Relaxed crystal structures

LaMgGeH (P-6m2), relaxed in PBE:
{"group": "P-6m2", "cell": {"a": 4.471, "c": 4.394}, "sites": [["La", "1a", 0, 0, 0], ["Mg", "1d", "1/3", "2/3", 0.5], ["Ge", "1f", "2/3", "1/3", 0.5], ["H", "1c", "1/3", "2/3", 0]]}

LiLaAsH (P-6m2), relaxed in PBE:
{"group": "P-6m2", "cell": {"a": 4.284, "c": 4.233}, "sites": [["Li", "1a", 0, 0, 0], ["La", "1d", "1/3", "2/3", 0.5], ["As", "1e", "2/3", "1/3", 0], ["H", "1b", 0, 0, 0.5]]}

LiYAsH (P-6m2), relaxed in PBE:
{"group": "P-6m2", "cell": {"a": 4.101, "c": 4.003}, "sites": [["Li", "1a", 0, 0, 0], ["Y", "1d", "1/3", "2/3", 0.5], ["As", "1e", "2/3", "1/3", 0], ["H", "1b", 0, 0, 0.5]]}

LiScAsH (P-6m2), relaxed in PBE:
{"group": "P-6m2", "cell": {"a": 3.968, "c": 3.769}, "sites": [["Li", "1a", 0, 0, 0], ["Sc", "1d", "1/3", "2/3", 0.5], ["As", "1e", "2/3", "1/3", 0], ["H", "1b", 0, 0, 0.5]]}

LiYSbH (P-6m2), relaxed in PBE:
{"group": "P-6m2", "cell": {"a": 4.353, "c": 4.149}, "sites": [["Li", "1a", 0, 0, 0], ["Y", "1d", "1/3", "2/3", 0.5], ["Sb", "1e", "2/3", "1/3", 0], ["H", "1b", 0, 0, 0.5]]}

YCuAsH (P3m1), relaxed in PBE:
{"group": "P3m1", "cell": {"a": 4.073, "c": 4.158}, "sites": [["Y", "1a", 0, 0, 0], ["Cu", "1b", "1/3", "2/3", 0.4464], ["As", "1c", "2/3", "1/3", 0.5456], ["H", "1b", "1/3", "2/3", 0.0406]]}

NaLaAsH (P-6m2), relaxed in PBE:
{"group": "P-6m2", "cell": {"a": 4.544, "c": 4.37}, "sites": [["Na", "1a", 0, 0, 0], ["La", "1d", "1/3", "2/3", 0.5], ["As", "1e", "2/3", "1/3", 0], ["H", "1b", 0, 0, 0.5]]}
